Relaxed point defects in Ba15Lu15ScIr4O45 (P1)

Each is one defect in a periodic cell, named by the atoms that it adds and removes. Nearby atoms may have rearranged, and its site needn't be the most stable one. Unless it was free, the lattice is the bulk crystal's, which may come from another functional.

Lu in place of one Ba atom (Ba29Ir8Lu31O90Sc2, charge +1), relaxed in r2SCAN:
160
Lattice="-6.8112 -5.898 -8.167 1.7022 -8.8473 8.1687 -13.6228 5.8984 8.1672" pbc="T T T"
O -8.557 -6.053 -5.876
O -6.109 -4.218 -5.778
Lu -6.78 -5.902 -4.65
Lu -10.16 -5.867 -4.211
O -6.46 -7.514 -3.091
O -8.312 -5.367 -3.13
O -5.229 -4.949 -3.092
O -3.273 -2.422 -3.105
O -5.681 -10.502 -3.014
O -11.303 -4.467 -3.032
O -13.531 -2.685 -3.017
Ba -8.556 -8.907 -2.335
Ba -8.591 -2.858 -2.326
Lu -3.406 -5.882 -2.091
Lu -6.787 -5.901 -1.579
Lu -11.926 -2.937 -1.497
O -4.974 -5.94 -0.396
O -2.668 -4.499 -0.401
O -7.654 -7.378 -0.269
O -7.627 -4.368 -0.274
O -2.569 -1.464 -0.283
O -5.107 -11.755 -0.193
O -7.713 -10.292 -0.23
O -10.175 -8.779 -0.217
O -12.764 -4.465 -0.238
O -10.179 -2.908 -0.214
O -17.854 -1.538 -0.209
O -7.651 -1.505 -0.213
O -12.824 -1.442 -0.239
Ba -15.307 -2.943 -0.058
Ba -5.162 -8.837 -0.018
Ba -10.214 -5.859 -0.008
Ba -5.12 -2.897 -0.01
Ba -10.249 -0.016 -0.022
Ir -8.504 -8.817 1.005
Ir -13.627 -5.874 1.009
Ir -3.401 -5.885 0.957
Ir -8.494 -2.939 1.009
Ir -13.612 0.013 1.008
Ir -3.384 -0.016 0.992
Ba -11.911 -8.769 1.848
Ba -6.816 -5.871 1.792
Ba -1.69 -2.956 1.805
Ba -6.849 -11.817 1.87
Ba -11.932 -2.932 1.86
Ba -17.003 -0.022 1.929
Ba -6.779 -0.013 1.854
O -9.404 -10.198 2.316
O -6.857 -8.928 2.314
O -9.236 -7.344 2.32
O -4.273 -7.254 2.299
O -14.543 -7.226 2.344
O -12.004 -5.96 2.335
O -1.769 -5.94 2.298
O -4.159 -4.455 2.298
O -14.351 -4.384 2.295
O -9.394 -4.311 2.324
O -17.13 -3.056 2.328
O -6.857 -3.034 2.321
O -19.461 -1.481 2.29
O -9.252 -1.474 2.323
O -4.277 -1.374 2.312
O -14.544 -1.34 2.285
O -4.113 1.449 2.319
O -14.31 1.476 2.338
O -4.012 -10.271 2.382
O -12.012 -0.13 2.354
O -9.505 1.636 2.359
Lu -15.345 -2.898 3.511
Lu -10.213 -11.794 3.581
Lu -5.092 -8.85 3.576
Lu -10.235 -5.866 3.585
Lu 0.026 -5.886 3.588
Lu -5.084 -2.933 3.58
Lu -10.25 0.019 3.586
Lu -3.403 -5.89 3.945
Lu -3.35 -11.833 4.004
Lu -8.52 -8.817 3.962
Lu -13.686 -5.849 3.967
Lu -18.729 -2.865 3.986
Lu -8.5 -2.921 3.961
Lu -13.68 -0.033 3.983
O -15.065 -4.504 5.03
O -16.934 -2.028 5.049
O -14.072 -1.859 5.022
O -9.216 -10.473 5.148
O -4.575 -10.474 5.149
O -6.739 -8.588 5.147
O -4.077 -7.575 5.121
O -9.663 -7.405 5.122
O -1.603 -5.653 5.113
O -11.898 -5.574 5.142
O -9.188 -4.593 5.14
O -4.505 -4.466 5.13
O -6.702 -2.638 5.12
O -4.001 -1.649 5.123
O -9.626 -1.508 5.145
O -15.286 1.108 5.066
O -14.328 -7.527 5.161
O -11.909 0.332 5.167
O -9.19 1.291 5.158
Ba -11.926 -8.843 5.822
Ba -1.731 -8.766 5.825
Ba -17.068 -6.024 5.821
Ba -6.807 -5.886 5.817
Ba -11.822 -2.928 5.835
Ba -6.811 0.03 5.824
Ba -11.81 2.984 5.841
Lu -15.316 -2.894 6.581
Lu -15.354 2.943 6.585
Lu -15.302 -8.854 6.706
Lu -5.109 -8.857 6.663
Lu -10.234 -5.882 6.666
Lu 0.005 -5.896 6.676
Lu -5.096 -2.904 6.667
Lu -10.217 0.019 6.672
O -16.193 -1.309 7.756
O -13.563 -8.788 7.939
O -3.358 -8.816 7.932
O -11.056 -7.412 7.929
O -6 -7.362 7.932
O -0.841 -7.415 7.937
O -8.494 -5.833 7.931
O -16.222 -4.373 7.886
O -5.923 -4.444 7.929
O -13.603 -2.902 7.887
O -6.006 -1.426 7.933
O -8.471 0.04 7.925
O -13.604 2.907 7.885
O -16.236 -7.368 7.959
O -11.136 -4.402 7.952
O -11.054 -1.51 7.959
O -11.102 1.486 7.959
Ba -13.584 -5.903 8.106
Ba -13.629 5.843 8.109
Ba -3.383 -5.883 8.155
Ba -8.531 -2.891 8.155
Ba -13.553 0.01 8.162
Sc -17.031 -5.862 9.128
Sc -6.814 -5.882 9.127
Ir -11.946 -2.941 9.175
Ir -11.935 2.934 9.174
Ba -10.264 -5.898 10.029
Ba -15.318 -2.885 9.97
Ba -10.199 0.029 10.03
O -15.405 -6.086 10.482
O -5.168 -6.081 10.521
O -7.461 -4.369 10.527
O -12.895 -4.304 10.466
O -10.305 -3.045 10.503
O -12.663 -1.479 10.502
O -12.837 1.609 10.522
Lu -13.659 -5.93 11.688
Lu -8.505 -2.936 11.766
Lu -6.8 -5.89 12.15
Lu -11.918 -3.013 12.128
O -12.424 -4.844 13.218
O -7.876 -4.46 13.328
O -10.149 -2.773 13.336
O -12.995 -1.559 13.322
